Relaxed surfaces of S3Sr4Sb2Mg2 (P-3m1)

Miller indices refer to the conventional cell with roughly a = 4.5 Å, c = 18.1 Å. A slab's termination, or an adsorbate's site, needn't be the most stable one. Unless it was free, the lattice is the bulk crystal's, which may come from another functional.

A (01-13) slab (8 Mg, 12 S, 8 Sb and 16 Sr atoms), relaxed in r2SCAN+rVV10 with the first 20 atoms held:
44
Lattice="4.4813 0 0 -2.2407 21.4518 0 0 0 27.318" pbc="T T F"
Sb 2.241 12.712 11.516
Sr 0 15.164 11.472
S 2.241 17.258 11.659
Sr 0 19.356 11.843
S 0 0 12.029
Sr 2.241 2.096 12.215
S 0 4.194 12.4
Sb 0 8.74 12.542
Sr 2.241 6.288 12.587
Mg 2.241 10.262 13.099
Mg 2.241 13.296 14.219
Sr 2.241 17.27 14.731
Sb 0 14.818 14.776
S 0 19.364 14.918
Sr 0 0.011 15.103
S 2.241 2.106 15.289
Sr 0 4.202 15.475
S 2.241 6.3 15.659
Sr 0 8.394 15.846
Sb 2.241 10.846 15.802
Mg 2.241 9.079 7.822
Sb 0 10.638 8.006
Sr 2.241 13.197 8.303
S 0 15.284 8.494
Sr 2.241 17.409 8.735
S 0 19.482 8.871
Sb 2.241 6.569 9.005
Sr 0 0.112 9.109
S 2.241 2.161 9.249
Sr 0 4.187 9.369
Mg 0 8.031 9.804
Mg 0 11.141 10.819
Mg 0 12.418 16.499
Mg 0 15.527 17.515
Sr 0 19.372 17.949
S 2.241 21.397 18.069
Sr 2.241 1.995 18.209
Sb 2.241 16.989 18.313
S 0 4.076 18.447
Sr 2.241 6.15 18.583
S 0 8.274 18.824
Sr 2.241 10.361 19.015
Sb 0 12.92 19.312
Mg 2.241 14.479 19.496

A (01-14) slab (8 Mg, 12 S, 8 Sb and 16 Sr atoms), relaxed in r2SCAN+rVV10 with the first 22 atoms held:
44
Lattice="4.4813 0 0 0 23.7825 0 0 0 25.5996" pbc="T T F"
Sb 0 8.728 10.64
Sr 2.241 6.305 11.02
Mg 2.241 10.312 10.983
S 0 4.205 11.122
Sr 2.241 2.101 11.227
S 0 0 11.33
Sr 2.241 21.681 11.433
S 0 19.578 11.538
Sr 2.241 17.478 11.639
Mg 2.241 13.47 11.677
Sb 0 15.055 12.019
Sb 2.241 11.261 13.58
Mg 0 12.845 13.923
Sr 0 8.838 13.96
S 2.241 6.738 14.062
Sr 0 4.635 14.167
S 2.241 2.533 14.27
Sr 0 0.432 14.373
S 2.241 22.111 14.478
Mg 0 16.004 14.617
Sr 0 20.011 14.579
Sb 2.241 17.588 14.959
Sb 2.241 6.049 7.525
Sr 0 3.746 8.109
Mg 0 7.36 8.127
S 2.241 1.687 8.283
Sr 0 23.484 8.422
S 2.241 21.341 8.47
Sr 0 19.337 8.618
S 2.241 17.141 8.686
Sr 0 15.112 8.765
Mg 0 10.977 8.908
Sb 2.241 12.525 8.924
Sb 0 13.791 16.676
Mg 2.241 15.339 16.692
Sr 2.241 11.204 16.834
S 0 9.175 16.913
Sr 2.241 6.979 16.982
S 0 4.975 17.13
Sr 2.241 2.832 17.178
S 0 0.846 17.316
Mg 2.241 18.956 17.473
Sr 2.241 22.569 17.491
Sb 0 20.267 18.075

A (01-12) slab (12 Mg, 18 S, 12 Sb and 24 Sr atoms), relaxed in r2SCAN+rVV10 with the first 26 atoms held:
66
Lattice="8.9626 0 0 0 19.6181 0 0 0 26.0928" pbc="T T F"
Mg 0 8.407 10.992
Mg 4.481 8.407 10.992
Sr 2.241 17.583 11.264
Sr 6.722 17.583 11.264
S 0 0 11.796
S 4.481 0 11.796
Sr 2.241 2.036 12.328
Sr 6.722 2.036 12.328
Mg 0 11.212 12.6
Mg 4.481 11.212 12.6
S 0 4.074 12.858
S 4.481 4.074 12.858
Sr 2.241 6.108 13.39
Sr 6.722 6.108 13.39
Sb 2.241 12.62 13.402
Sb 6.722 12.62 13.402
Sb 0 8.533 13.754
Sb 4.481 8.533 13.754
Sr 0 15.046 13.766
Sr 4.481 15.046 13.766
S 2.241 17.08 14.298
S 6.722 17.08 14.298
Mg 2.241 9.942 14.556
Mg 6.722 9.942 14.556
Sr 0 19.118 14.829
Sr 4.481 19.118 14.829
Sr 0 16.717 8.015
S 2.103 18.426 8.439
S 6.859 18.423 8.444
Sr 4.483 0.563 8.921
Sr 8.961 0.807 8.994
Mg 2.224 9.648 9.149
Mg 6.739 9.65 9.15
S 6.697 2.718 9.432
S 2.264 2.712 9.465
Sb 4.481 11.107 9.658
Sb 0.001 11.171 9.653
Sr 4.483 4.627 9.872
Sr 8.96 4.651 9.882
Sb 2.239 7.039 9.984
Sb 6.723 7.041 9.988
Sr 2.319 13.505 10.329
Sr 6.644 13.504 10.329
S 0 15.491 10.657
S 4.483 15.477 10.88
S 6.721 1.574 15.227
S 2.241 1.588 15.417
Sr 4.56 3.557 15.694
Sr 8.882 3.556 15.695
Mg 2.253 12.825 16.243
Mg 6.71 12.806 16.219
S 2.24 5.531 16.338
S 6.722 5.581 16.322
Sr 0.012 7.579 16.852
Sr 4.47 7.579 16.852
Sb 8.927 14.131 17.198
Sr 2.24 16.425 17.227
Sb 4.518 14.128 17.255
Sr 6.724 16.697 17.327
Sb 2.241 10.009 17.473
Sb 6.721 9.979 17.472
S 0.138 18.423 17.68
S 4.345 18.421 17.674
Mg 4.493 11.476 18.002
Mg 8.951 11.482 17.973
Sr 2.243 0.508 18.085
